Relaxed structures from a DFT study of these cases:
- an O vacancy near the interface of amorphous Al2O3 on amorphous InGaZnO4
- an O vacancy with added 2 F near the interface of amorphous Al2O3 on amorphous InGaZnO4

They can include metastable forms and reference structures, such as a clean host or a free molecule. Learned potentials proposed many of the starting structures, and made any amorphous part.

A periodic cell (Al52F2Ga20In20O157Zn20, charge +2), relaxed in r2SCAN:
271
Lattice="11 0 0 0 11 0 0 0 25.6374" pbc="T T T"
O 7.568 9.459 0.236
Ga 8.273 3.765 0.273
O 0.276 9.914 0.252
In 2.566 3.953 0.494
Zn 6.928 0.225 0.699
Zn 3.536 0.544 0.692
O 5.696 7.175 0.661
Ga 5.682 5.292 1.072
O 8.95 5.33 1.093
In 3.57 7.51 1.091
O 1.385 7.718 1.148
In 9.408 9.091 1.06
O 5.858 3.24 1.183
In 10.945 6.147 1.177
O 3.83 5.382 1.335
O 9.088 2.749 1.624
Zn 0.005 2.897 1.639
O 3.34 9.814 1.61
O 0.383 0.977 1.741
O 3.072 2.21 1.655
Zn 1.463 9.639 1.851
O 0.915 4.484 2.2
O 5.827 0.297 2.384
O 9.633 7.54 2.547
O 8.78 10.622 2.457
Ga 5.802 2.133 2.585
O 6.383 5.558 2.877
Zn 8.429 5.823 2.954
Ga 10.359 0.302 3.095
O 4.292 7.698 3.104
Ga 2.839 2.033 3.45
Zn 8.857 2.882 3.53
O 0.39 9.733 3.506
In 4.27 9.887 3.5
O 1.042 6.726 3.737
O 7.156 2.118 3.846
O 4.592 2.703 3.9
Zn 4.967 4.708 3.969
Ga 1.327 4.881 3.989
Ga 10.719 7.988 3.986
In 7.361 10.924 4.128
O 2.909 0.372 4.179
O 9.347 4.571 4.25
Zn 2.861 7.132 4.278
In 6.025 7.326 4.308
O 1.634 3.018 4.381
O 10.103 1.483 4.485
O 6.015 9.387 4.485
O 3.197 5.205 4.588
O 7.92 6.904 5.02
Zn 1.596 10.202 5.038
O 2.949 8.841 5.139
Ga 5.704 2.428 5.506
O 8.76 10.068 5.468
O 6.151 4.251 5.565
Zn 0.132 2.952 5.675
O 10.642 8.136 5.792
O 6.564 0.891 5.938
O 0.84 4.912 5.921
In 8.295 5.004 5.964
O 5.054 6.829 6.151
In 2.788 4.066 6.403
In 9.752 0.558 6.469
O 4.133 2.345 6.603
In 8.651 8.254 6.598
Zn 0.283 6.544 6.742
O 0.812 10.765 6.731
In 3.86 8.294 6.948
O 9.714 2.643 7.029
Zn 2.724 0.933 7.105
O 1.494 2.535 7.195
O 4.123 10.395 7.332
Zn 5.654 5.378 7.355
O 9.397 6.305 7.397
O 1.73 7.69 7.616
In 6.325 10.82 7.661
O 7.428 4.442 7.795
O 7.024 8.818 7.807
Ga 0.791 9.3 7.883
O 8.413 0.422 8.123
O 4 4.52 8.069
In 8.078 2.551 8.515
O 6.067 1.879 8.642
Ga 4.394 2.699 8.558
O 10.093 9.055 8.616
In 0.234 3.055 8.797
Zn 8.542 5.517 9.025
O 3.302 1.169 9.13
O 4.167 8.317 9.069
O 5.914 6.103 9.248
Ga 3.845 10.221 9.242
O 1.92 9.768 9.351
O 10.915 1.15 9.592
O 9.425 3.814 9.65
Zn 2.23 7.622 9.583
In 6.294 8.146 9.654
O 5.673 10.383 9.823
O 1.67 3.905 10.028
In 9.335 10.911 9.95
Zn 1.612 0.516 10.132
Ga 9.971 7.911 10.132
O 8.308 7.059 10.22
Ga 4.646 5.264 10.272
O 4.527 3.401 10.385
O 0.475 6.935 10.371
Zn 6.107 1.255 10.535
O 8.059 1.498 10.589
O 3.172 6.394 10.751
Ga 2.87 2.995 11.176
O 9.737 9.383 11.288
In 1.208 5.359 11.598
O 2.173 1.404 11.709
In 9.223 2.82 11.71
O 3.406 9.361 11.795
Zn 7.543 6.251 11.943
Ga 4.214 7.493 11.949
O 5.91 8.419 11.921
O 5.416 5.879 11.98
O 5.203 1.194 12.212
O 10.939 3.745 12.279
Zn 5.055 10.286 12.34
O 8.138 4.511 12.382
O 2.857 4.24 12.526
O 10.162 1.135 12.816
Ga 0.987 1.29 13.095
Ga 9.801 8.957 13.085
O 8.341 7.719 13.182
Ga 2.316 9.153 13.305
Zn 4.364 4.894 13.438
O 0.562 8.31 13.376
O 3.263 7.373 13.49
Ga 5.95 2.076 13.575
O 0.676 5.627 13.666
Ga 6.725 8.376 13.731
O 7.776 2.17 13.78
O 1.56 10.767 13.931
O 5.897 3.842 13.955
O 6.32 10.136 13.995
Al 0.088 4.027 14.083
Al 7.777 4.056 14.058
O 1.129 2.606 14.334
Al 0.66 7.041 14.62
O 9.502 9.957 14.577
In 9.325 1.087 14.805
O 9.455 3.79 14.823
O 7.491 5.596 15.002
O 3.168 9.265 15.083
F 5.316 1.241 15.197
O 5.758 7.611 15.197
O 4.123 5.726 15.316
Al 3.668 7.538 15.311
O 10.214 7.257 15.579
Al 6.258 10.827 15.602
O 1.973 6.858 15.746
Al 1.993 10.452 15.673
Al 5.851 5.754 15.786
Al 2.357 5.132 16.046
Al 8.649 6.518 16.041
Al 9.86 8.996 16.037
Al 1.471 2.56 16.114
O 3.083 3.513 16.071
O 0.643 4.311 16.086
O 7.813 0.346 16.21
O 2.257 1.017 16.331
O 8.212 8.293 16.331
O 10.57 1.9 16.446
O 0.496 9.669 16.366
Al 9.833 3.587 16.66
O 5.786 4.202 16.732
O 5.555 9.745 16.773
Al 6.564 8.242 16.954
O 8.086 2.82 17.221
O 8.958 5.163 17.168
O 6.72 6.446 17.339
O 3.987 7.664 17.294
Al 4.261 3.602 17.408
Al 7.316 4.353 17.592
O 2.752 10.155 17.685
Al 7.867 1.17 17.784
O 2.541 5.223 17.852
Al 4.221 9.313 17.853
O 4.288 1.971 18.016
O 1.551 2.6 18.093
Al 0.995 9.587 18.084
Al 2.649 1.043 18.158
Al 2.766 6.9 18.358
O 10.321 3.52 18.5
O 1.381 7.944 18.56
O 10.199 9.103 18.567
O 6.473 0.517 18.666
O 9.319 0.816 18.736
Al 10.887 1.79 18.655
Al 1.136 4.306 18.664
O 6.789 8.526 18.724
O 0.886 0.215 18.823
O 0.119 5.751 18.908
F 4.732 4.359 19.031
Al 9.442 5.04 19.235
Al 7.216 6.798 19.16
O 7.491 4.753 19.302
Al 10.7 7.451 19.266
O 8.961 6.84 19.351
Al 5.118 1.482 19.533
O 4.565 9.325 19.636
Al 9.474 10.312 19.659
Al 6.392 9.967 19.818
O 3.316 0.849 19.924
O 3.45 6.762 19.978
O 5.959 6.414 20.348
O 1.865 4.248 20.35
O 0.443 1.916 20.458
O 6.032 2.727 20.508
O 8 10.198 20.542
Al 6.011 4.577 20.616
Al 0.998 0.197 20.717
Al 4.858 7.764 20.76
O 2.064 9.734 20.848
O 5.555 0.305 20.917
O 9.764 4.687 20.961
O 0.122 7.451 21.005
Al 3.762 10.437 20.982
Al 2.961 5.46 21.055
O 10.463 10.355 21.077
Al 1.309 2.99 21.492
O 6.218 8.771 21.477
O 4.358 4.571 21.684
Al 1.681 8.186 21.792
Al 6.605 1.631 21.855
Al 0.05 5.74 21.851
O 3.628 8.268 22.025
O 1.823 6.298 22.14
O 7.129 4.833 22.24
Al 7.598 9.616 22.163
O 8.268 2.313 22.267
Al 8.784 4.154 22.357
O 1.006 0.463 22.534
O 2.699 2.442 22.508
O 0.483 4 22.65
O 3.861 10.915 22.794
Al 4.148 3.351 22.939
Al 10.613 10.242 22.873
O 6.996 0.095 23.044
O 9.072 9.075 23.002
O 9.787 5.946 23.102
O 5.6 2.354 23.164
Al 2.469 0.849 23.323
O 0.768 8.853 23.281
O 5.01 6.452 23.628
Al 6.563 5.743 23.653
Al 4.145 7.933 23.658
Al 9.27 7.46 23.777
Al 5.349 10.839 23.771
Al 8.706 1.708 23.889
O 10.005 0.525 24.195
O 9.3 3.547 24.192
O 7.567 7.15 24.178
Al 0.082 3.949 24.332
O 5.362 9.129 24.274
O 4.057 3.469 24.705
O 2.821 8.051 24.781
O 2.139 0.542 24.984
Al 5.711 2.638 25.039
Al 1.039 8.396 25.025
O 6.679 4.604 25.072
O 7.514 1.952 25.209
O 0.983 5.157 25.227
O 10.259 7.663 25.246
Al 6.559 8.203 25.201
O 5.202 0.805 25.273
O 0.566 2.585 25.345
Al 0.433 0.748 25.507

A periodic cell (Al52F2Ga20In20O157Zn20), relaxed in r2SCAN:
271
Lattice="11 0 0 0 11 0 0 0 25.6374" pbc="T T T"
O 7.57 9.469 0.223
O 0.276 9.923 0.248
Ga 8.283 3.77 0.302
In 2.559 3.957 0.488
Zn 6.938 0.241 0.678
Zn 3.54 0.549 0.684
O 5.703 7.193 0.662
Ga 5.688 5.309 1.061
O 8.947 5.348 1.09
In 3.575 7.518 1.076
O 1.385 7.722 1.136
In 9.406 9.091 1.052
O 5.862 3.242 1.18
In 10.935 6.151 1.171
O 3.832 5.39 1.31
O 3.077 2.215 1.643
O 9.073 2.687 1.607
Zn 10.976 2.907 1.633
O 3.34 9.819 1.598
O 0.399 0.985 1.741
Zn 1.463 9.641 1.844
O 0.916 4.483 2.188
O 5.829 0.289 2.363
O 9.637 7.549 2.543
O 8.791 10.605 2.462
Ga 5.806 2.124 2.574
O 6.384 5.563 2.864
Zn 8.434 5.818 2.952
Ga 10.364 0.31 3.085
O 4.287 7.705 3.091
Ga 2.84 2.031 3.436
Zn 8.851 2.889 3.506
O 0.396 9.737 3.501
In 4.272 9.884 3.488
O 1.045 6.727 3.721
O 7.162 2.096 3.831
O 4.595 2.686 3.887
Zn 4.982 4.696 3.967
Ga 1.332 4.882 3.974
Ga 10.726 7.991 3.979
In 7.37 10.919 4.124
O 2.904 0.365 4.157
O 9.344 4.563 4.261
Zn 2.866 7.129 4.274
In 6.021 7.321 4.294
O 1.636 3.014 4.37
O 10.104 1.475 4.485
O 6.02 9.386 4.468
O 3.202 5.197 4.563
O 7.917 6.903 5.01
Zn 1.599 10.2 5.038
O 2.952 8.841 5.137
Ga 5.714 2.423 5.499
O 6.163 4.234 5.534
O 8.759 10.062 5.476
Zn 0.116 2.961 5.66
O 10.647 8.134 5.782
O 6.577 0.887 5.936
O 0.844 4.91 5.902
In 8.262 4.995 5.963
O 5.055 6.83 6.136
In 2.79 4.044 6.372
In 9.759 0.552 6.474
O 4.138 2.324 6.584
In 8.655 8.241 6.595
Zn 0.28 6.537 6.734
O 0.814 10.753 6.731
In 3.866 8.294 6.942
O 9.716 2.632 7.027
Zn 2.731 0.931 7.103
O 1.489 2.522 7.172
O 4.131 10.4 7.319
Zn 5.635 5.391 7.38
O 9.397 6.304 7.386
O 1.732 7.682 7.616
In 6.335 10.823 7.665
O 7.421 4.437 7.801
O 7.031 8.817 7.809
Ga 0.8 9.294 7.891
O 3.983 4.507 8.026
O 8.421 0.42 8.132
In 8.082 2.56 8.511
Ga 4.401 2.716 8.546
O 6.069 1.88 8.635
O 10.104 9.049 8.625
In 0.25 3.048 8.793
Zn 8.544 5.516 9.022
O 3.312 1.176 9.125
O 4.179 8.326 9.052
Ga 3.856 10.223 9.228
O 5.916 6.102 9.278
O 1.935 9.77 9.346
O 10.931 1.133 9.571
O 9.445 3.811 9.64
Zn 2.246 7.601 9.582
In 6.292 8.136 9.655
O 5.678 10.393 9.822
O 1.694 3.896 10.008
In 9.341 10.919 9.964
Zn 1.627 0.514 10.134
Ga 9.984 7.902 10.141
O 8.319 7.06 10.224
O 4.549 3.409 10.376
Ga 4.696 5.274 10.361
O 0.487 6.928 10.389
Zn 6.109 1.272 10.535
O 8.065 1.509 10.588
O 3.198 6.403 10.764
Ga 2.886 2.996 11.175
O 9.748 9.383 11.293
In 1.234 5.334 11.605
O 2.183 1.399 11.71
In 9.235 2.845 11.701
O 3.397 9.367 11.809
Zn 7.542 6.242 11.947
O 5.903 8.453 11.924
O 5.433 5.915 12.036
Ga 4.216 7.498 11.974
O 5.206 1.203 12.216
O 10.972 3.718 12.267
Zn 5.049 10.298 12.332
O 8.124 4.498 12.38
O 2.867 4.227 12.516
O 10.156 1.126 12.805
Ga 0.98 1.304 13.085
Ga 9.797 8.961 13.092
O 8.336 7.728 13.182
Ga 2.307 9.154 13.317
O 0.552 8.306 13.394
Zn 4.347 4.875 13.468
O 3.245 7.384 13.505
Ga 5.941 2.079 13.594
O 0.677 5.613 13.683
Ga 6.715 8.378 13.724
O 7.767 2.158 13.792
O 1.551 10.773 13.932
O 5.89 3.833 13.991
O 6.319 10.139 14
Al 0.081 4.006 14.053
Al 7.767 4.05 14.052
O 1.101 2.588 14.357
Al 0.647 7.029 14.632
O 9.504 9.963 14.583
In 9.328 1.096 14.803
O 9.456 3.775 14.819
O 7.489 5.594 15
O 3.156 9.268 15.101
F 5.304 1.23 15.211
O 5.752 7.611 15.195
O 4.113 5.731 15.33
Al 3.654 7.539 15.321
O 10.2 7.254 15.589
Al 6.259 10.825 15.606
Al 1.98 10.458 15.674
Al 5.847 5.745 15.78
O 1.959 6.854 15.761
Al 2.347 5.126 16.047
Al 9.855 8.997 16.042
Al 1.464 2.559 16.123
O 3.078 3.51 16.068
O 0.639 4.306 16.122
Al 8.628 6.521 16.06
O 7.813 0.338 16.215
O 2.252 1.016 16.343
O 8.204 8.306 16.33
O 0.49 9.67 16.374
O 10.562 1.892 16.471
Al 9.836 3.587 16.661
O 5.766 4.216 16.759
O 5.545 9.744 16.772
Al 6.556 8.245 16.951
O 8.071 2.812 17.218
O 8.946 5.15 17.163
O 6.732 6.453 17.326
O 3.984 7.661 17.301
Al 4.229 3.63 17.433
Al 7.308 4.341 17.596
O 2.748 10.158 17.699
Al 7.857 1.165 17.787
O 2.571 5.207 17.856
Al 4.215 9.312 17.856
O 4.268 1.994 18.042
O 1.546 2.602 18.101
Al 0.994 9.584 18.094
Al 2.64 1.044 18.171
Al 2.765 6.893 18.37
O 10.307 3.516 18.506
Al 10.875 1.792 18.647
O 1.384 7.942 18.558
O 10.202 9.104 18.575
O 6.456 0.516 18.663
O 9.307 0.815 18.742
Al 1.124 4.313 18.657
O 6.78 8.528 18.72
O 0.876 0.218 18.823
O 0.116 5.756 18.864
F 4.736 4.368 19.058
Al 9.447 5.05 19.225
Al 7.218 6.8 19.157
O 7.487 4.75 19.301
O 8.955 6.841 19.329
Al 10.701 7.443 19.279
Al 5.106 1.477 19.545
O 4.561 9.32 19.636
Al 9.471 10.311 19.663
Al 6.383 9.965 19.822
O 3.308 0.831 19.936
O 3.442 6.763 19.991
O 5.96 6.415 20.339
O 1.856 4.265 20.351
O 0.44 1.922 20.455
O 6.032 2.725 20.508
O 7.993 10.201 20.536
Al 6.003 4.58 20.609
Al 0.988 0.205 20.717
Al 4.862 7.759 20.762
O 2.033 9.729 20.839
O 5.552 0.302 20.921
O 9.775 4.702 20.951
O 0.106 7.457 21.006
Al 3.74 10.401 20.994
Al 2.949 5.471 21.082
O 10.445 10.386 21.085
Al 1.298 3.003 21.484
O 6.222 8.769 21.473
O 4.355 4.57 21.68
Al 0.06 5.771 21.839
Al 1.65 8.167 21.777
Al 6.611 1.635 21.854
O 3.632 8.318 22.008
O 7.131 4.841 22.238
O 1.838 6.301 22.182
Al 7.595 9.619 22.158
O 8.272 2.329 22.267
Al 8.798 4.186 22.351
O 1.004 0.468 22.536
O 2.691 2.453 22.502
O 0.472 4.001 22.65
O 3.852 10.927 22.795
Al 4.145 3.354 22.932
Al 10.61 10.248 22.872
O 6.992 0.098 23.037
O 9.067 9.083 23.003
O 9.786 5.942 23.103
O 5.596 2.357 23.157
Al 2.464 0.863 23.319
O 0.762 8.861 23.28
Al 6.555 5.753 23.645
O 5.013 6.476 23.598
Al 4.14 7.948 23.639
Al 9.271 7.461 23.768
Al 5.346 10.852 23.761
Al 8.717 1.737 23.891
O 10.006 0.54 24.198
O 9.3 3.556 24.203
O 7.566 7.157 24.17
Al 0.079 3.964 24.33
O 5.359 9.143 24.267
O 4.054 3.473 24.698
O 2.824 8.07 24.773
O 2.138 0.554 24.981
Al 5.715 2.651 25.032
Al 1.038 8.403 25.017
O 6.673 4.611 25.068
O 7.505 1.956 25.192
O 0.981 5.169 25.224
O 10.258 7.671 25.237
Al 6.555 8.211 25.19
O 5.199 0.815 25.264
O 0.572 2.599 25.344
Al 0.434 0.76 25.509

A periodic cell (Al52F2Ga20In20O157Zn20), relaxed in r2SCAN:
271
Lattice="11 0 0 0 11 0 0 0 25.6374" pbc="T T T"
O 7.576 9.452 0.222
Ga 8.297 3.753 0.295
O 0.284 9.91 0.254
In 2.573 3.945 0.481
Zn 6.945 0.222 0.688
Zn 3.547 0.536 0.682
O 5.717 7.184 0.676
Ga 5.7 5.297 1.054
O 8.958 5.335 1.079
In 3.586 7.505 1.081
O 1.395 7.707 1.14
In 9.412 9.081 1.051
O 5.868 3.225 1.179
In 10.941 6.14 1.159
O 3.845 5.375 1.317
O 3.082 2.203 1.643
O 9.082 2.678 1.61
Zn 10.987 2.901 1.631
O 3.34 9.814 1.609
O 0.402 0.976 1.742
Zn 1.464 9.625 1.851
O 0.918 4.484 2.19
O 5.831 0.282 2.374
O 9.637 7.538 2.546
O 8.784 10.598 2.463
Ga 5.802 2.116 2.577
O 6.39 5.556 2.862
Zn 8.436 5.808 2.932
Ga 10.358 0.306 3.08
O 4.282 7.699 3.1
Ga 2.836 2.028 3.436
Zn 8.847 2.887 3.504
O 0.39 9.732 3.503
In 4.264 9.883 3.499
O 1.046 6.729 3.743
O 7.155 2.099 3.84
O 4.59 2.686 3.889
Zn 4.971 4.698 3.948
Ga 1.331 4.883 3.975
Ga 10.719 7.987 3.985
In 7.361 10.92 4.133
O 2.902 0.37 4.174
O 9.338 4.565 4.256
Zn 2.867 7.131 4.298
In 6.02 7.322 4.289
O 1.629 3.015 4.362
O 10.096 1.471 4.484
O 6.011 9.387 4.481
O 3.198 5.194 4.573
O 7.908 6.914 5.024
Zn 1.588 10.202 5.039
O 2.948 8.85 5.15
Ga 5.714 2.435 5.498
O 6.15 4.251 5.528
O 8.747 10.064 5.482
Zn 0.115 2.951 5.646
O 10.636 8.139 5.79
O 0.838 4.906 5.909
O 6.573 0.9 5.954
In 8.258 5.002 5.955
O 5.038 6.844 6.129
In 2.785 4.054 6.384
In 9.746 0.554 6.476
O 4.142 2.345 6.596
In 8.64 8.249 6.606
Zn 0.268 6.536 6.729
O 0.798 10.755 6.732
O 9.716 2.635 7.027
In 3.871 8.312 6.954
Zn 2.732 0.935 7.098
O 1.489 2.515 7.158
Zn 5.632 5.396 7.349
O 4.124 10.416 7.339
O 9.385 6.308 7.387
O 1.724 7.683 7.614
In 6.319 10.846 7.691
O 7.412 4.43 7.786
O 7.02 8.841 7.829
Ga 0.782 9.29 7.88
O 3.981 4.524 8.048
O 8.41 0.431 8.139
In 8.065 2.561 8.512
Ga 4.391 2.717 8.553
O 10.087 9.053 8.625
O 6.056 1.89 8.669
In 0.226 3.051 8.761
Zn 8.516 5.523 9.011
O 3.285 1.19 9.132
O 4.174 8.345 9.069
O 5.914 6.123 9.238
O 1.916 9.769 9.342
Ga 3.842 10.239 9.254
O 10.892 1.156 9.59
O 9.427 3.82 9.631
Zn 2.22 7.609 9.572
In 6.288 8.152 9.671
O 5.655 10.43 9.857
O 1.652 3.915 9.978
In 9.314 10.921 9.977
Zn 1.586 0.507 10.119
Ga 9.963 7.912 10.143
O 8.305 7.06 10.22
Ga 4.656 5.288 10.271
O 4.511 3.418 10.38
O 0.467 6.941 10.393
Zn 6.082 1.306 10.593
O 8.043 1.514 10.603
O 3.178 6.41 10.742
Ga 2.827 2.989 11.133
O 9.742 9.386 11.303
In 1.189 5.35 11.604
O 2.144 1.391 11.692
In 9.253 2.853 11.663
O 3.397 9.388 11.822
Zn 7.529 6.23 11.931
Ga 4.212 7.533 11.927
O 5.901 8.461 11.916
O 5.416 5.916 11.968
O 5.193 1.269 12.299
O 10.964 3.729 12.272
O 8.108 4.479 12.37
Zn 5.041 10.334 12.391
O 2.781 4.197 12.492
O 10.124 1.147 12.816
Ga 0.963 1.271 13.086
Ga 9.78 8.94 13.103
O 8.321 7.707 13.164
Zn 4.235 4.973 13.321
Ga 2.287 9.111 13.316
O 0.528 8.273 13.425
O 3.25 7.347 13.464
Ga 5.866 2.185 13.695
O 0.67 5.609 13.711
Ga 6.703 8.339 13.741
O 7.685 2.205 13.863
O 1.542 10.742 13.921
O 6.298 10.099 14.018
Al 0.118 3.983 14.065
O 5.845 3.994 14.076
Al 7.863 4.044 14.055
O 1.119 2.552 14.352
O 9.493 9.969 14.575
Al 0.605 7.01 14.693
In 9.306 1.112 14.811
O 9.5 3.706 14.815
O 7.561 5.534 15.031
O 5.732 7.466 15.147
O 3.142 9.216 15.085
O 4.032 5.662 15.243
F 5.304 1.217 15.253
Al 3.663 7.486 15.301
Al 5.794 5.418 15.445
Al 6.271 10.791 15.624
O 10.159 7.25 15.651
Al 1.975 10.42 15.665
O 1.956 6.83 15.783
Al 2.353 5.083 16.017
Al 9.813 9.002 16.047
Al 1.481 2.523 16.121
O 3.087 3.464 16.068
O 0.657 4.273 16.11
O 7.815 0.351 16.218
Al 8.57 6.526 16.175
O 2.262 0.976 16.335
O 8.135 8.34 16.281
O 0.477 9.649 16.362
O 10.567 1.867 16.484
Al 9.846 3.563 16.678
O 5.535 9.678 16.741
O 5.729 4.234 16.785
Al 6.496 8.131 16.932
O 8.051 2.842 17.218
O 9.023 5.123 17.193
O 4.025 7.611 17.291
O 6.92 6.402 17.365
Al 4.189 3.654 17.479
Al 7.303 4.419 17.587
O 2.754 10.119 17.685
Al 7.851 1.188 17.788
O 2.622 5.147 17.843
Al 4.221 9.272 17.851
O 4.263 2.003 18.059
O 1.561 2.565 18.094
Al 0.997 9.552 18.076
Al 2.655 1.016 18.163
Al 2.784 6.85 18.352
O 10.337 3.482 18.518
O 1.408 7.913 18.544
O 6.45 0.499 18.643
Al 10.887 1.758 18.64
O 10.212 9.075 18.567
O 9.304 0.802 18.736
Al 1.146 4.269 18.667
O 6.758 8.492 18.706
O 0.882 0.182 18.817
O 0.162 5.723 18.881
F 4.76 4.361 19.099
Al 9.472 5.019 19.221
Al 7.263 6.795 19.181
O 7.517 4.721 19.322
Al 10.734 7.414 19.28
O 8.998 6.821 19.352
Al 5.113 1.462 19.543
O 4.561 9.296 19.631
Al 9.482 10.292 19.649
Al 6.387 9.941 19.8
O 3.314 0.799 19.93
O 3.459 6.731 19.978
O 1.896 4.221 20.348
O 5.988 6.396 20.348
O 0.462 1.892 20.449
O 6.044 2.699 20.514
O 8 10.167 20.515
Al 6.032 4.559 20.604
Al 1.002 0.175 20.711
Al 4.876 7.734 20.75
O 2.049 9.701 20.846
O 5.562 0.278 20.911
O 9.798 4.679 20.954
O 0.132 7.439 21.008
Al 3.755 10.378 20.988
Al 2.973 5.443 21.079
O 10.452 10.366 21.076
Al 1.318 2.971 21.483
O 6.228 8.749 21.47
O 4.379 4.556 21.696
Al 0.079 5.749 21.837
Al 1.671 8.139 21.779
Al 6.622 1.61 21.852
O 3.646 8.276 22.006
Al 7.606 9.597 22.143
O 7.152 4.818 22.244
O 1.857 6.269 22.177
O 8.285 2.303 22.265
Al 8.814 4.156 22.344
O 1.016 0.442 22.532
O 2.712 2.422 22.502
O 0.495 3.972 22.647
O 3.866 10.897 22.794
Al 4.162 3.33 22.932
Al 10.621 10.225 22.864
O 7.007 0.075 23.029
O 9.078 9.062 22.994
O 9.815 5.923 23.11
O 5.609 2.327 23.162
Al 2.477 0.833 23.315
O 0.774 8.839 23.282
Al 6.573 5.732 23.646
O 5.032 6.457 23.631
Al 4.154 7.926 23.641
Al 9.288 7.443 23.764
Al 5.361 10.831 23.759
Al 8.727 1.713 23.889
O 10.018 0.519 24.197
O 9.314 3.534 24.198
O 7.585 7.136 24.173
Al 0.092 3.948 24.323
O 5.372 9.123 24.266
O 4.069 3.452 24.7
O 2.838 8.057 24.777
O 2.146 0.536 24.979
Al 5.727 2.627 25.034
Al 1.051 8.391 25.019
O 6.688 4.593 25.072
O 7.517 1.936 25.194
O 0.996 5.153 25.22
O 10.269 7.661 25.239
Al 6.566 8.189 25.186
O 5.211 0.791 25.267
O 0.582 2.586 25.345
Al 0.443 0.746 25.507
